Relaxed structures from a DFT study of these cases:
- a 2-atom Al cluster on TiN(111), with a full layer of O in the places of the next N
- a single Al adatom on TiN(111), with a full layer of O in the places of the next N
- a 3-atom Al cluster on TiN(111), with a full layer of O in the places of the next N
- a 4-atom Al cluster on TiN(111), with a full layer of O in the places of the next N
- a 5-atom Al cluster on TiN(111), with a full layer of O in the places of the next N
- a 6-atom Al cluster on TiN(111), with a full layer of O in the places of the next N

They can include metastable forms and reference structures, such as a clean host or a free molecule. Learned potentials proposed many of the starting structures, and made any amorphous part.

A slab (Al6N36O24Ti48, net moment 0.9 μB), relaxed in RPBE with the first 48 atoms held:
114
Lattice="10.3475 0 0 -5.1737 8.9612 0 0 0 27.7" pbc="T T F"
O 1.725 0 2
O 6.898 0 2
O -0.862 1.494 2
O 4.311 1.494 2
O 1.725 2.987 2
O 6.898 2.987 2
O -0.862 4.481 2
O 4.311 4.481 2
O -3.449 5.974 2
O 1.725 5.974 2
O -0.862 7.468 2
O 4.311 7.468 2
Ti 3.449 0 2.95
Ti 8.623 0 2.95
Ti 0.862 1.494 2.95
Ti 6.036 1.494 2.95
Ti -1.725 2.987 2.95
Ti 3.449 2.987 2.95
Ti 0.862 4.481 2.95
Ti 6.036 4.481 2.95
Ti -1.725 5.974 2.95
Ti 3.449 5.974 2.95
Ti -4.312 7.468 2.95
Ti 0.862 7.468 2.95
N 0 0 4.17
N 5.174 0 4.17
N 2.587 1.494 4.17
N 7.761 1.494 4.17
N 0 2.987 4.17
N 5.174 2.987 4.17
N -2.587 4.481 4.17
N 2.587 4.481 4.17
N 0 5.974 4.17
N 5.174 5.974 4.17
N -2.587 7.468 4.17
N 2.587 7.468 4.17
Ti 1.725 0 5.389
Ti 6.898 0 5.389
Ti -0.862 1.494 5.389
Ti 4.311 1.494 5.389
Ti 1.725 2.987 5.389
Ti 6.898 2.987 5.389
Ti -0.862 4.481 5.389
Ti 4.311 4.481 5.389
Ti -3.449 5.974 5.389
Ti 1.725 5.974 5.389
Ti -0.862 7.468 5.389
Ti 4.311 7.468 5.389
N 8.622 0.008 6.644
N 3.448 5.966 6.644
N -4.301 7.468 6.649
N 3.451 0.005 6.653
N 0.863 1.5 6.656
N 6.033 1.492 6.656
N -1.726 2.99 6.653
N 3.448 2.985 6.653
N 0.859 4.482 6.656
N 6.036 4.474 6.656
N -1.723 5.97 6.653
N 0.863 7.468 6.656
Ti 2.588 1.492 7.914
Ti 7.753 1.504 7.905
Ti -0.009 2.997 7.944
Ti 5.165 2.978 7.944
Ti -2.585 4.482 7.914
Ti 2.579 4.471 7.905
Ti -0.007 5.988 7.91
Ti 5.17 5.987 7.882
Ti -2.546 7.468 7.912
Ti 2.614 7.468 7.893
Ti -0.007 8.948 7.91
Ti 5.17 8.948 7.882
N 1.749 0.009 9.138
N 6.913 0.004 9.136
N 9.468 1.512 9.146
N 4.295 4.463 9.146
N -3.424 5.966 9.138
N 1.739 5.971 9.136
N -0.875 7.468 9.148
N 4.308 7.468 9.094
N 4.287 1.498 9.167
N 1.742 2.992 9.152
N 6.916 2.982 9.152
N -0.887 4.477 9.167
Ti 6.004 7.468 10.207
Ti 8.69 0.002 10.287
Ti 6 1.538 10.326
Ti 0.835 1.552 10.314
Ti 0.826 4.436 10.326
Ti 6.008 4.423 10.314
Ti 3.517 5.973 10.287
Ti 0.83 7.468 10.254
Ti 3.499 0.018 10.356
Ti 3.437 2.99 10.426
Ti 8.61 2.985 10.426
Ti -1.675 5.956 10.356
O -0.008 2.986 11.412
O 5.166 2.988 11.412
O 5.256 5.982 11.482
O -5.092 8.954 11.482
O 2.463 1.289 11.644
O 7.701 1.358 11.568
O 2.527 4.617 11.568
O 7.637 4.686 11.644
O 0.19 5.976 11.607
O 2.528 7.468 11.573
O 0.19 8.96 11.607
O -2.755 7.468 11.679
Al 1.536 0.013 12.682
Al 6.918 0.082 12.671
Al 1.744 5.893 12.671
Al 6.71 5.961 12.682
Al 3.147 7.468 14.241
Al 5.808 7.468 14.674

A slab (Al6N36O24Ti48, net moment 0.9 μB), relaxed in PBEsol with the first 48 atoms held:
114
Lattice="10.3475 0 0 -5.1737 8.9612 0 0 0 27.7" pbc="T T F"
O 1.725 0 2
O 6.898 0 2
O -0.862 1.494 2
O 4.311 1.494 2
O 1.725 2.987 2
O 6.898 2.987 2
O -0.862 4.481 2
O 4.311 4.481 2
O -3.449 5.974 2
O 1.725 5.974 2
O -0.862 7.468 2
O 4.311 7.468 2
Ti 3.449 0 2.95
Ti 8.623 0 2.95
Ti 0.862 1.494 2.95
Ti 6.036 1.494 2.95
Ti -1.725 2.987 2.95
Ti 3.449 2.987 2.95
Ti 0.862 4.481 2.95
Ti 6.036 4.481 2.95
Ti -1.725 5.974 2.95
Ti 3.449 5.974 2.95
Ti -4.312 7.468 2.95
Ti 0.862 7.468 2.95
N 0 0 4.17
N 5.174 0 4.17
N 2.587 1.494 4.17
N 7.761 1.494 4.17
N 0 2.987 4.17
N 5.174 2.987 4.17
N -2.587 4.481 4.17
N 2.587 4.481 4.17
N 0 5.974 4.17
N 5.174 5.974 4.17
N -2.587 7.468 4.17
N 2.587 7.468 4.17
Ti 1.725 0 5.389
Ti 6.898 0 5.389
Ti -0.862 1.494 5.389
Ti 4.311 1.494 5.389
Ti 1.725 2.987 5.389
Ti 6.898 2.987 5.389
Ti -0.862 4.481 5.389
Ti 4.311 4.481 5.389
Ti -3.449 5.974 5.389
Ti 1.725 5.974 5.389
Ti -0.862 7.468 5.389
Ti 4.311 7.468 5.389
N 3.45 0.006 6.607
N 8.62 0.01 6.599
N 0.863 1.501 6.611
N 6.033 1.492 6.611
N -1.726 2.99 6.607
N 3.447 2.985 6.608
N 0.86 4.482 6.611
N 6.037 4.474 6.611
N -1.724 5.969 6.607
N 3.447 5.965 6.599
N -4.3 7.468 6.605
N 0.863 7.468 6.611
Ti 2.59 1.493 7.842
Ti 7.755 1.504 7.832
Ti -2.584 4.481 7.842
Ti 2.581 4.471 7.832
Ti -0.01 5.985 7.835
Ti 5.169 5.984 7.807
Ti -2.546 7.468 7.835
Ti 2.614 7.468 7.816
Ti -0.01 8.95 7.835
Ti 5.169 8.952 7.807
Ti -0.012 2.997 7.864
Ti 5.162 2.978 7.864
N 1.752 0.008 9.031
N 6.916 0.004 9.028
N 9.466 1.515 9.041
N 1.742 2.991 9.045
N 6.915 2.983 9.045
N 4.292 4.46 9.041
N -3.422 5.966 9.031
N 1.742 5.971 9.028
N -0.875 7.468 9.039
N 4.305 7.468 8.986
N 4.285 1.5 9.062
N -0.888 4.475 9.062
Ti 0.832 7.468 10.11
Ti 6.001 7.468 10.065
Ti 3.505 0.013 10.216
Ti 8.694 0 10.152
Ti 5.997 1.545 10.185
Ti 0.829 1.555 10.176
Ti 0.823 4.429 10.185
Ti 6.002 4.42 10.176
Ti -1.669 5.962 10.216
Ti 3.521 5.975 10.152
Ti 3.44 2.99 10.289
Ti 8.613 2.986 10.288
O -0.006 2.985 11.251
O 5.168 2.989 11.251
O 5.26 5.986 11.311
O -5.088 8.95 11.312
O 7.695 1.355 11.385
O 2.521 4.619 11.386
O 0.196 5.978 11.426
O 2.528 7.468 11.393
O 0.196 8.958 11.426
O 2.459 1.282 11.46
O 7.633 4.693 11.46
O -2.758 7.468 11.488
Al 1.543 0.007 12.473
Al 6.917 0.081 12.465
Al 1.743 5.893 12.465
Al 6.717 5.967 12.473
Al 3.159 7.468 13.957
Al 5.769 7.468 14.394
